Relaxed structures from a DFT study of one He atom in amorphous HfSiO4

They can include metastable forms, forms that only their symmetry keeps from distorting, and reference structures, such as a clean host or a free molecule. Many lattices were held, and may come from another functional. Learned potentials proposed many of the starting structures, and made any amorphous part.

A cell of the film with one added He (1 He, 18 Hf, 72 O and 18 Si atoms), relaxed in r2SCAN+rVV10:
109
Lattice="11.9162 0.0882 -0.0475 0.099 10.9566 -0.0227 -0.0435 -0.0213 11.7069" pbc="T T T"
Hf 5.639 10.256 0.228
O 1.734 7.496 0.345
Hf 0.044 0.469 0.438
O 11.141 2.464 0.451
O 3.633 10.592 0.522
O 5.99 4.712 1.001
O 9.907 4.901 1
O 10.193 10.798 0.993
Hf 3.536 7.936 1.072
O 6.102 0.826 1.365
O 8.372 8.432 1.392
O 8.44 2.052 1.493
He 2.503 3.459 1.481
O 5.498 9.008 1.825
O 1.331 0.477 1.899
O 4.152 6.352 1.952
Si 2.914 10.788 1.983
Hf 10.139 3.335 2.2
Si 7.276 1.23 2.344
Si 5.528 5.565 2.3
O 2.77 9.187 2.51
Si 9.894 10.847 2.619
O 6.696 6.609 2.682
O 8.243 10.828 2.827
Hf 7.116 8.462 2.917
O 10.513 1.312 3.075
O 3.705 0.371 3.211
O 10.532 9.612 3.435
O 6.826 2.034 3.641
O 11.58 3.715 3.561
O 5.291 4.592 3.565
O 8.869 3.705 3.67
Hf 3.843 9.629 4.346
Si 7.844 2.881 4.591
O 5.738 9.133 4.586
Hf 11.652 1.979 4.817
O 8.052 8.335 4.808
O 0.766 8.628 4.785
O 9.812 6.393 4.906
Si 11.318 9.546 4.895
O 1.115 6.038 4.981
O 3.209 7.831 5.023
Si 5.676 4.845 5.119
Hf 11.336 5.182 5.192
O 11.491 0.095 5.34
O 8.718 1.738 5.404
O 1.591 1.898 5.439
O 6.071 6.368 5.388
O 6.954 3.877 5.483
Si 1.705 7.463 5.45
Si 9.234 7.652 5.717
O 3.157 10.621 5.858
O 10.37 8.773 5.975
O 10.886 3.303 6.068
O 4.414 4.514 6.064
Hf 6.431 8.072 6.208
Si 2.646 1.132 6.409
O 3.96 2.037 6.607
Si 8.709 1.26 6.965
O 11.177 5.586 7.118
O 8.299 7.437 7.083
O 1.564 7.546 7.083
O 7.513 0.242 7.242
Si 4.383 3.436 7.264
O 10.054 0.536 7.511
O 5.89 9.378 7.692
O 8.735 2.658 7.785
O 2.098 0.924 7.927
O 5.837 3.258 7.891
Hf 10.358 4.049 7.981
O 5.758 6.942 8.063
O 3.365 3.973 8.418
O 8.528 4.903 8.467
Si 1.937 7.628 8.615
O 11.733 2.801 8.687
O 0.108 10.126 8.676
Si 10.512 10.71 8.848
Hf 7.53 6.523 8.94
O 2.849 9.012 8.918
Hf 7.258 10.354 9.007
O 3.079 6.535 9.075
Hf 7.256 3.287 9.191
Hf 4.874 8.404 9.203
O 9.331 9.639 9.237
Hf 1.771 10.789 9.397
Si 3.046 4.967 9.642
O 0.694 7.584 9.622
O 7.658 1.295 9.673
O 7.205 8.324 9.886
O 5.383 10.351 9.915
O 10.736 4.707 10.135
O 6.512 5.181 10.08
O 10.437 0.696 10.261
O 1.639 4.568 10.284
Hf 0.288 3.192 10.495
O 1.227 1.332 10.744
O 5.876 2.881 10.73
O 8.792 6.4 10.749
O 8.668 3.459 10.852
O 4.079 4.943 10.878
Si 9.461 4.92 11.144
Si 5.566 4.377 11.175
Si 0.519 8.139 11.156
O 4.666 8.208 11.185
O 0.901 9.762 11.175
Hf 8.785 1.289 11.3
Hf 8.922 8.497 11.275
O 7.791 10.41 11.305
O 10.879 8.161 11.492

A cell of the film with one added He (1 He, 18 Hf, 72 O and 18 Si atoms), relaxed in r2SCAN+rVV10:
109
Lattice="11.9162 0.0882 -0.0475 0.099 10.9566 -0.0227 -0.0435 -0.0213 11.7069" pbc="T T T"
Hf 5.634 10.256 0.223
O 1.731 7.501 0.339
Hf 0.038 0.471 0.43
O 11.134 2.466 0.444
O 3.628 10.592 0.52
O 5.99 4.718 0.995
O 9.902 4.902 0.993
O 10.189 10.798 0.986
Hf 3.533 7.938 1.069
O 6.096 0.824 1.364
O 8.369 8.434 1.386
O 8.434 2.051 1.487
O 5.494 9.01 1.821
O 1.324 0.475 1.893
O 4.149 6.353 1.949
Si 2.906 10.789 1.98
Hf 10.133 3.336 2.193
Si 7.272 1.228 2.34
Si 5.527 5.569 2.295
He 11.598 6.946 2.417
O 2.765 9.187 2.508
Si 9.891 10.846 2.613
O 6.694 6.615 2.678
O 8.24 10.826 2.821
Hf 7.114 8.467 2.912
O 10.509 1.312 3.067
O 3.691 0.375 3.211
O 10.531 9.612 3.428
O 6.823 2.03 3.638
O 11.574 3.718 3.553
O 5.293 4.596 3.56
O 8.862 3.705 3.661
Hf 3.838 9.632 4.343
Si 7.841 2.881 4.586
O 5.734 9.138 4.581
Hf 11.645 1.98 4.81
O 8.049 8.34 4.803
O 0.765 8.628 4.781
O 9.807 6.393 4.902
Si 11.316 9.546 4.889
O 1.117 6.036 4.983
O 3.208 7.833 5.023
Si 5.677 4.848 5.115
Hf 11.334 5.186 5.186
O 11.488 0.095 5.333
O 8.719 1.739 5.397
O 1.583 1.899 5.435
O 6.076 6.37 5.383
Si 1.705 7.463 5.449
O 6.952 3.876 5.479
Si 9.23 7.655 5.712
O 3.152 10.625 5.855
O 10.368 8.773 5.969
O 10.881 3.308 6.06
O 4.416 4.522 6.061
Hf 6.428 8.077 6.202
Si 2.64 1.136 6.404
O 3.951 2.046 6.595
Si 8.706 1.261 6.959
O 11.171 5.59 7.112
O 8.296 7.441 7.079
O 1.563 7.549 7.081
O 7.51 0.242 7.235
Si 4.378 3.44 7.258
O 10.051 0.537 7.506
O 5.885 9.381 7.688
O 8.73 2.659 7.778
O 2.097 0.929 7.924
O 5.83 3.255 7.886
Hf 10.353 4.051 7.972
O 5.754 6.945 8.056
O 3.361 3.978 8.412
O 8.522 4.905 8.458
Si 1.936 7.63 8.613
O 11.728 2.803 8.677
O 0.106 10.129 8.67
Si 10.509 10.712 8.843
Hf 7.526 6.526 8.933
O 2.846 9.015 8.916
Hf 7.254 10.356 9.001
O 3.077 6.538 9.075
Hf 7.251 3.288 9.183
Hf 4.872 8.405 9.2
O 9.328 9.642 9.233
Hf 1.768 10.792 9.392
Si 3.042 4.968 9.64
O 0.69 7.587 9.617
O 7.654 1.297 9.665
O 7.2 8.327 9.88
O 5.379 10.352 9.91
O 10.731 4.709 10.127
O 6.506 5.183 10.072
O 10.434 0.699 10.255
O 1.634 4.567 10.28
Hf 0.282 3.192 10.486
O 1.223 1.335 10.738
O 5.876 2.882 10.728
O 8.787 6.401 10.741
O 8.664 3.461 10.845
O 4.074 4.941 10.876
Si 9.456 4.921 11.137
Si 5.564 4.379 11.171
Si 0.516 8.142 11.15
O 4.664 8.209 11.182
O 0.896 9.765 11.168
Hf 8.78 1.291 11.293
Hf 8.919 8.5 11.269
O 7.786 10.414 11.299
O 10.876 8.163 11.485

A cell of the film with one added He (1 He, 18 Hf, 72 O and 18 Si atoms), relaxed in r2SCAN+rVV10:
109
Lattice="11.9162 0.0882 -0.0475 0.099 10.9566 -0.0227 -0.0435 -0.0213 11.7069" pbc="T T T"
Hf 5.641 10.245 0.226
O 1.728 7.5 0.344
Hf 0.035 0.467 0.426
O 11.126 2.463 0.441
O 3.633 10.583 0.52
O 5.999 4.732 1.001
O 9.907 4.908 0.991
O 10.188 10.796 0.989
Hf 3.53 7.942 1.072
O 6.095 0.817 1.367
O 8.358 8.438 1.383
O 8.43 2.052 1.486
O 5.488 9.007 1.831
O 1.327 0.481 1.883
O 4.151 6.358 1.954
Si 2.908 10.79 1.976
Hf 10.128 3.339 2.191
Si 7.271 1.227 2.34
Si 5.529 5.575 2.302
O 2.759 9.191 2.509
Si 9.892 10.848 2.615
O 6.695 6.619 2.693
O 8.241 10.828 2.825
Hf 7.113 8.472 2.918
O 10.509 1.315 3.067
O 3.695 0.375 3.207
O 10.534 9.616 3.433
O 11.569 3.723 3.549
O 6.822 2.031 3.638
O 5.293 4.596 3.562
O 8.858 3.708 3.66
Hf 3.839 9.631 4.338
Si 7.841 2.879 4.586
O 5.734 9.136 4.584
Hf 11.647 1.985 4.804
O 8.047 8.342 4.807
O 0.766 8.633 4.792
O 9.809 6.401 4.898
Si 11.317 9.552 4.895
O 1.114 6.042 4.975
O 3.209 7.833 5.023
Si 5.675 4.842 5.118
Hf 11.333 5.189 5.181
O 11.49 0.102 5.337
O 8.721 1.738 5.394
O 1.592 1.905 5.406
O 6.072 6.363 5.393
O 6.95 3.869 5.483
Si 1.706 7.464 5.451
Si 9.231 7.659 5.714
O 3.152 10.626 5.847
O 10.366 8.78 5.973
O 10.886 3.311 6.058
O 4.411 4.506 6.056
Hf 6.426 8.074 6.205
Si 2.627 1.134 6.392
O 3.94 2.034 6.623
Si 8.705 1.262 6.958
O 11.17 5.595 7.107
O 8.296 7.441 7.08
O 1.571 7.537 7.085
O 7.506 0.247 7.233
Si 4.37 3.438 7.264
O 10.048 0.537 7.508
O 5.885 9.38 7.689
O 8.73 2.664 7.771
O 2.044 0.916 7.894
O 5.818 3.256 7.904
Hf 10.354 4.056 7.969
O 5.754 6.945 8.06
O 3.348 3.988 8.407
O 8.524 4.909 8.457
Si 1.938 7.627 8.618
O 11.723 2.807 8.68
O 0.093 10.109 8.671
Si 10.501 10.704 8.841
Hf 7.528 6.53 8.934
O 2.844 9.017 8.916
Hf 7.253 10.358 9
O 3.081 6.54 9.092
Hf 7.258 3.293 9.182
Hf 4.871 8.405 9.204
O 9.319 9.635 9.227
Hf 1.753 10.791 9.38
Si 3.044 4.966 9.647
O 0.692 7.581 9.621
O 7.66 1.299 9.659
O 7.197 8.327 9.885
O 5.383 10.347 9.915
He 3.764 1.624 9.961
O 10.737 4.722 10.124
O 6.511 5.186 10.072
O 10.427 0.688 10.255
O 1.639 4.561 10.292
Hf 0.276 3.195 10.489
O 1.205 1.331 10.727
O 8.789 6.406 10.742
O 5.915 2.885 10.752
O 8.677 3.465 10.839
O 4.083 4.918 10.876
Si 9.462 4.928 11.135
Si 5.58 4.381 11.178
Si 0.515 8.14 11.153
O 4.667 8.204 11.185
O 0.897 9.763 11.166
Hf 8.779 1.297 11.292
Hf 8.918 8.503 11.27
O 7.787 10.417 11.297
O 10.875 8.165 11.488

A cell of the film with one added He (1 He, 18 Hf, 72 O and 18 Si atoms), relaxed in r2SCAN+rVV10:
109
Lattice="11.9162 0.0882 -0.0475 0.099 10.9566 -0.0227 -0.0435 -0.0213 11.7069" pbc="T T T"
Hf 5.653 10.22 0.236
O 1.735 7.512 0.329
Hf 0.041 0.477 0.418
O 11.148 2.474 0.439
O 3.634 10.535 0.515
O 5.968 4.684 0.983
O 9.887 4.891 0.985
O 10.195 10.793 0.971
Hf 3.536 7.932 1.07
O 6.103 0.814 1.345
O 8.367 8.427 1.379
O 8.434 2.042 1.472
O 5.496 8.989 1.839
O 1.332 0.459 1.874
O 4.147 6.341 1.944
Si 2.91 10.767 1.971
Hf 10.128 3.33 2.186
Si 7.274 1.216 2.327
Si 5.524 5.551 2.278
O 2.771 9.175 2.522
O 6.705 6.588 2.642
Si 9.894 10.834 2.596
O 8.245 10.817 2.808
Hf 7.123 8.436 2.914
O 10.507 1.303 3.052
O 3.7 0.372 3.19
O 10.537 9.598 3.409
O 6.814 2.012 3.626
O 8.847 3.688 3.648
O 11.559 3.716 3.555
O 5.297 4.593 3.555
Hf 3.858 9.644 4.341
Si 7.828 2.866 4.575
O 5.752 9.14 4.581
Hf 11.607 1.97 4.807
O 8.07 8.34 4.798
O 0.785 8.64 4.763
O 9.807 6.371 4.902
Si 11.321 9.534 4.871
O 1.122 6.049 4.977
O 3.224 7.849 5.034
Si 5.696 4.871 5.1
Hf 11.346 5.18 5.191
O 11.464 0.084 5.323
O 6.143 6.383 5.345
O 8.711 1.725 5.387
O 1.541 1.887 5.426
Si 1.716 7.475 5.441
O 6.938 3.859 5.471
Si 9.241 7.641 5.707
O 3.201 10.672 5.844
O 10.393 8.746 5.955
O 10.855 3.307 6.056
O 4.425 4.631 6.059
Hf 6.445 8.082 6.203
Si 2.645 1.177 6.379
O 3.905 2.167 6.492
Si 8.699 1.244 6.949
O 11.179 5.576 7.118
O 8.31 7.44 7.078
O 1.561 7.566 7.073
O 7.52 0.207 7.227
Si 4.354 3.519 7.224
O 10.055 0.543 7.496
O 5.886 9.365 7.699
O 8.707 2.643 7.768
O 2.157 0.955 7.918
O 5.797 3.313 7.872
Hf 10.345 4.036 7.964
O 5.762 6.932 8.043
He 4.999 0.903 8.196
O 3.323 4.018 8.38
O 8.516 4.889 8.445
Si 1.934 7.653 8.604
O 0.122 10.159 8.648
O 11.733 2.799 8.669
Si 10.519 10.72 8.832
Hf 7.53 6.511 8.925
O 2.852 9.031 8.912
Hf 7.264 10.328 9.003
O 3.08 6.565 9.073
Hf 7.229 3.279 9.163
Hf 4.867 8.378 9.207
O 9.347 9.641 9.227
Hf 1.784 10.815 9.376
Si 3.026 4.99 9.627
O 0.688 7.602 9.605
O 7.629 1.283 9.656
O 7.224 8.309 9.873
O 5.394 10.295 9.938
O 10.72 4.693 10.12
O 6.508 5.175 10.072
O 10.434 0.711 10.243
O 1.62 4.592 10.272
Hf 0.285 3.198 10.478
O 1.235 1.345 10.73
O 5.848 2.873 10.697
O 8.79 6.389 10.733
O 8.648 3.448 10.829
O 4.067 4.943 10.854
Si 9.445 4.905 11.128
Si 0.52 8.152 11.141
O 0.893 9.776 11.146
Si 5.55 4.368 11.153
O 4.684 8.159 11.188
Hf 8.77 1.283 11.277
Hf 8.929 8.486 11.264
O 7.799 10.397 11.291
O 10.884 8.157 11.487

A cell of the film with one added He (1 He, 18 Hf, 72 O and 18 Si atoms), relaxed in r2SCAN+rVV10:
109
Lattice="11.9162 0.0882 -0.0475 0.099 10.9566 -0.0227 -0.0435 -0.0213 11.7069" pbc="T T T"
Hf 5.637 10.254 0.236
O 1.729 7.507 0.363
Hf 0.04 0.481 0.454
O 11.142 2.476 0.463
O 3.626 10.578 0.538
O 5.982 4.707 1.012
O 9.892 4.904 1.007
O 10.187 10.8 0.994
Hf 3.536 7.94 1.085
O 6.094 0.832 1.367
O 8.368 8.43 1.402
O 8.437 2.055 1.492
O 5.501 9.005 1.827
O 1.329 0.474 1.912
O 4.151 6.355 1.965
Si 2.91 10.784 2
Hf 10.132 3.339 2.205
Si 7.271 1.235 2.341
Si 5.524 5.562 2.311
O 2.768 9.184 2.532
Si 9.885 10.844 2.62
O 6.698 6.602 2.689
O 8.234 10.832 2.828
Hf 7.11 8.455 2.927
O 10.504 1.311 3.075
O 3.699 0.369 3.229
O 10.522 9.609 3.436
O 6.827 2.049 3.632
O 11.569 3.717 3.57
O 5.286 4.594 3.58
O 8.87 3.706 3.684
Hf 3.823 9.629 4.37
Si 7.842 2.88 4.598
O 5.715 9.107 4.586
Hf 11.621 1.98 4.826
O 8.043 8.348 4.82
O 0.758 8.625 4.788
O 9.795 6.397 4.911
Si 11.309 9.543 4.896
O 1.101 6.036 5
Si 5.678 4.845 5.132
O 3.197 7.83 5.053
Hf 11.318 5.184 5.2
O 11.479 0.091 5.339
O 8.71 1.729 5.41
O 6.093 6.362 5.397
He 5.704 0.663 5.489
O 1.555 1.904 5.456
O 6.946 3.864 5.495
Si 1.69 7.461 5.468
Si 9.223 7.657 5.726
O 3.136 10.637 5.873
O 10.365 8.772 5.98
O 10.856 3.309 6.075
O 4.416 4.538 6.084
Hf 6.422 8.073 6.217
Si 2.613 1.145 6.424
O 3.91 2.072 6.613
Si 8.715 1.255 6.975
O 11.155 5.59 7.125
O 8.292 7.442 7.095
O 1.541 7.551 7.101
O 7.541 0.214 7.256
Si 4.364 3.454 7.277
O 10.071 0.55 7.521
O 5.878 9.383 7.699
O 8.719 2.652 7.795
O 2.081 0.933 7.946
O 5.817 3.245 7.898
Hf 10.342 4.05 7.988
O 5.748 6.946 8.07
O 3.355 3.995 8.435
O 8.509 4.9 8.47
Si 1.924 7.637 8.63
O 11.732 2.813 8.687
O 0.108 10.128 8.694
Hf 7.519 6.523 8.947
O 2.839 9.021 8.927
Si 10.514 10.72 8.86
Hf 7.254 10.348 9.019
O 3.07 6.55 9.092
Hf 7.237 3.285 9.197
Hf 4.861 8.407 9.211
O 9.333 9.651 9.254
Hf 1.768 10.795 9.417
O 0.686 7.592 9.642
O 7.64 1.294 9.682
Si 3.034 4.982 9.662
O 7.204 8.326 9.891
O 5.375 10.348 9.925
O 10.722 4.706 10.141
O 6.498 5.182 10.088
O 10.436 0.715 10.268
O 1.627 4.58 10.301
Hf 0.28 3.197 10.499
O 5.857 2.883 10.736
O 1.224 1.341 10.759
O 8.781 6.399 10.754
O 8.655 3.458 10.855
O 4.067 4.953 10.897
Si 5.554 4.38 11.186
Si 9.447 4.918 11.15
Si 0.512 8.146 11.176
O 4.661 8.203 11.191
O 0.889 9.77 11.191
Hf 8.775 1.289 11.302
Hf 8.919 8.496 11.286
O 7.784 10.409 11.315
O 10.873 8.158 11.512
